Relaxed structures: F-43m GaAs(110) on P42/mnm Bi2MgO6(110)

3 cells of GaAs(110) on 1 of Bi2MgO6(110), with [1-1-2] along [1-10]; the film is strained by −0.2% and −1.4% in the plane and +0.6% along its normal. The learned potential PET-MAD placed the film on the substrate, for up to three pairs of terminations. DFT then relaxed up to 6 Å on each side of the interface, with the rest of the substrate held and the rest of the film rigid, and the same atoms of each slab alone.

The interface (36 As, 28 Bi, 36 Ga, 14 Mg and 84 O atoms), relaxed in r2SCAN+rVV10:
198
Lattice="6.825 0 0 0 9.7636 0 0 0 60.48" pbc="T T F"
O 3.411 0 6.69
O 3.395 3.241 6.795
O 3.41 6.523 6.791
O 1.311 4.885 7.861
O 5.515 4.88 7.867
O 1.261 1.596 7.979
Bi 3.416 1.639 7.974
O 5.57 1.603 7.955
Mg 3.411 4.882 7.972
Bi 3.414 8.125 7.973
O 1.259 8.166 7.974
O 5.568 8.167 7.969
Mg 0 0.001 8.248
Bi 0.006 3.227 8.223
Bi 6.824 6.538 8.221
O 3.411 3.244 9.428
O 3.414 6.515 9.427
O 3.42 9.762 9.373
O 6.821 0 10.226
O 6.822 3.287 10.25
O 6.823 6.475 10.249
O 2.086 1.603 11.528
O 4.739 1.604 11.529
Bi 3.412 3.255 11.522
O 2.055 4.881 11.548
O 4.766 4.881 11.55
Bi 3.41 6.508 11.521
O 2.085 8.159 11.53
O 4.739 8.157 11.532
Mg 3.412 9.762 11.49
Bi 0 1.624 11.591
Mg 6.822 4.881 11.59
Bi 0 8.14 11.591
O 0 0 12.894
O 0 3.273 12.854
O 0 6.491 12.854
O 3.413 0 13.606
O 3.413 3.273 13.645
O 3.413 6.491 13.645
Mg 0 0 14.956
O 1.311 1.609 14.956
Bi 3.413 1.628 14.956
O 5.514 1.609 14.956
Bi 0 3.253 14.956
O 1.35 4.882 14.956
Mg 3.413 4.882 14.956
O 5.475 4.882 14.956
Bi 0 6.51 14.956
Bi 3.413 8.135 14.956
O 1.311 8.155 14.956
O 5.514 8.155 14.956
O 3.413 0 16.306
O 3.413 3.273 16.267
O 3.413 6.491 16.267
O 0 0 17.018
O 0 3.273 17.058
O 0 6.491 17.058
Mg 3.413 0 18.369
Bi 0 1.628 18.369
O 2.102 1.609 18.369
O 4.723 1.609 18.369
Bi 3.413 3.253 18.369
Mg 0 4.882 18.369
O 2.062 4.882 18.369
O 4.763 4.882 18.369
Bi 3.413 6.51 18.369
Bi 0 8.135 18.369
O 2.102 8.155 18.369
O 4.723 8.155 18.369
O 0 0 19.719
O 0 3.273 19.679
O 0 6.491 19.679
O 3.413 0 20.431
O 3.413 3.273 20.47
O 3.413 6.491 20.47
Mg 0 0 21.781
O 1.311 1.609 21.781
Bi 3.413 1.628 21.781
O 5.514 1.609 21.781
Bi 0 3.253 21.781
O 1.35 4.882 21.781
Mg 3.413 4.882 21.781
O 5.475 4.882 21.781
Bi 0 6.51 21.781
Bi 3.413 8.135 21.781
O 1.311 8.155 21.781
O 5.514 8.155 21.781
O 3.413 0 23.131
O 3.413 3.273 23.092
O 3.413 6.491 23.092
O 0 0 23.843
O 0 3.273 23.883
O 0 6.491 23.883
O 4.771 4.885 25.131
Bi 0.013 1.634 25.193
O 2.115 1.608 25.234
Bi 3.401 3.284 25.177
O 2.048 4.906 25.155
Mg 6.817 4.871 25.224
Bi 3.423 6.498 25.166
Bi 0.007 8.126 25.167
O 2.104 8.136 25.228
O 4.739 8.131 25.167
Mg 3.428 9.743 25.175
O 4.723 1.629 25.317
O 0.007 6.505 26.521
O 6.799 9.758 26.543
O 6.802 3.188 26.623
O 3.343 3.448 27.235
O 3.527 9.618 27.244
O 3.549 6.436 27.271
Bi 3.666 1.707 28.398
Bi 3.556 8.048 28.519
Mg 0.302 9.682 28.517
O 1.611 1.466 28.561
Bi 0.021 6.456 28.59
Bi 0.255 3.163 28.733
O 1.477 4.944 28.705
Mg 3.511 4.933 28.675
O 5.524 4.895 28.683
O 1.452 8.064 28.654
O 5.633 8.175 28.758
O 5.998 0.982 29.701
O 3.509 6.621 30.061
O 3.502 3.466 30.175
O 3.509 9.668 30.396
Ga 5.091 0.616 31.193
As 1.871 9.403 31.248
As 0.179 6.247 31.424
Ga 2.448 7.044 31.518
As 4.414 2.968 31.574
Ga 6.633 3.94 31.755
Ga 1.444 0.567 33.441
Ga 5.879 7.114 33.409
As 5.898 9.55 33.364
As 1.201 3.005 33.506
As 3.589 6.33 33.52
Ga 3.444 3.93 33.576
Ga 4.749 0.584 35.422
As 4.667 3.026 35.481
Ga 0.114 3.877 35.508
As 0.144 6.316 35.461
Ga 2.429 7.131 35.489
As 2.454 9.559 35.505
Ga 1.294 0.608 37.481
As 1.283 3.047 37.481
Ga 3.569 3.862 37.481
As 3.558 6.302 37.481
Ga 5.844 7.117 37.481
As 5.833 9.556 37.481
Ga 4.707 0.608 39.489
As 4.696 3.047 39.489
Ga 0.157 3.862 39.489
As 0.146 6.302 39.489
Ga 2.432 7.117 39.489
As 2.421 9.556 39.489
Ga 1.294 0.608 41.498
As 1.283 3.047 41.498
Ga 3.569 3.862 41.498
As 3.558 6.302 41.498
Ga 5.844 7.117 41.498
As 5.833 9.556 41.498
Ga 4.707 0.608 43.507
As 4.696 3.047 43.506
Ga 0.157 3.862 43.507
As 0.146 6.302 43.506
Ga 2.432 7.117 43.507
As 2.421 9.556 43.506
Ga 1.294 0.608 45.515
As 1.283 3.047 45.515
Ga 3.569 3.862 45.515
As 3.558 6.302 45.515
Ga 5.844 7.117 45.515
As 5.833 9.556 45.515
Ga 4.707 0.608 47.524
As 4.696 3.047 47.524
Ga 0.157 3.862 47.524
As 0.146 6.302 47.524
Ga 2.432 7.117 47.524
As 2.421 9.556 47.524
Ga 1.282 0.617 49.513
As 1.263 3.061 49.549
Ga 3.557 3.872 49.513
As 3.538 6.316 49.549
Ga 5.832 7.126 49.513
As 5.813 9.57 49.549
As 4.7 3.042 51.517
As 0.15 6.296 51.517
As 2.425 9.55 51.517
Ga 4.718 0.598 51.627
Ga 0.168 3.853 51.627
Ga 2.443 7.107 51.627
Ga 0.954 0.84 53.114
Ga 3.229 4.094 53.114
Ga 5.504 7.349 53.114
As 1.119 3.151 53.796
As 3.394 6.406 53.796
As 5.669 9.66 53.796

The strained slab of F-43m GaAs(110) alone (36 As and 36 Ga atoms), relaxed in r2SCAN+rVV10:
72
Lattice="6.825 0 0 0 9.7636 0 0 0 35.84" pbc="T T F"
As 4.533 3.138 6.626
As 6.808 6.392 6.626
As 2.258 9.646 6.627
Ga 4.368 0.826 7.307
Ga 6.643 4.08 7.307
Ga 2.093 7.334 7.308
Ga 1.308 0.583 8.795
Ga 3.583 3.838 8.796
Ga 5.857 7.093 8.796
As 1.289 3.027 8.903
As 3.564 6.282 8.904
As 5.84 9.537 8.903
Ga 4.699 0.601 10.909
As 4.679 3.046 10.873
Ga 0.149 3.856 10.909
As 0.129 6.301 10.873
Ga 2.424 7.11 10.909
As 2.405 9.555 10.873
Ga 1.297 0.593 12.899
As 1.286 3.032 12.899
Ga 3.572 3.847 12.899
As 3.561 6.287 12.899
Ga 5.847 7.102 12.899
As 5.836 9.541 12.899
Ga 4.709 0.593 14.907
As 4.698 3.032 14.907
Ga 0.159 3.847 14.907
As 0.148 6.287 14.907
Ga 2.434 7.102 14.907
As 2.423 9.541 14.907
Ga 1.297 0.593 16.916
As 1.286 3.032 16.916
Ga 3.572 3.847 16.916
As 3.561 6.287 16.916
Ga 5.847 7.102 16.916
As 5.836 9.541 16.916
Ga 4.709 0.593 18.924
As 4.698 3.032 18.924
Ga 0.159 3.847 18.924
As 0.148 6.287 18.924
Ga 2.434 7.102 18.924
As 2.423 9.541 18.924
Ga 1.297 0.593 20.933
As 1.286 3.032 20.933
Ga 3.572 3.847 20.933
As 3.561 6.287 20.933
Ga 5.847 7.102 20.933
As 5.836 9.541 20.933
Ga 4.709 0.593 22.942
As 4.698 3.032 22.942
Ga 0.159 3.847 22.942
As 0.148 6.287 22.942
Ga 2.434 7.102 22.942
As 2.423 9.541 22.942
Ga 1.285 0.602 24.931
Ga 3.56 3.857 24.931
Ga 5.835 7.111 24.931
As 1.265 3.047 24.966
As 3.54 6.301 24.966
As 5.815 9.556 24.966
As 4.703 3.027 26.935
As 0.153 6.281 26.935
As 2.428 9.536 26.935
Ga 4.721 0.583 27.044
Ga 0.171 3.838 27.044
Ga 2.446 7.092 27.044
Ga 0.956 0.825 28.532
Ga 3.231 4.079 28.532
Ga 5.506 7.334 28.532
As 1.122 3.136 29.214
As 3.397 6.391 29.214
As 5.672 9.646 29.214
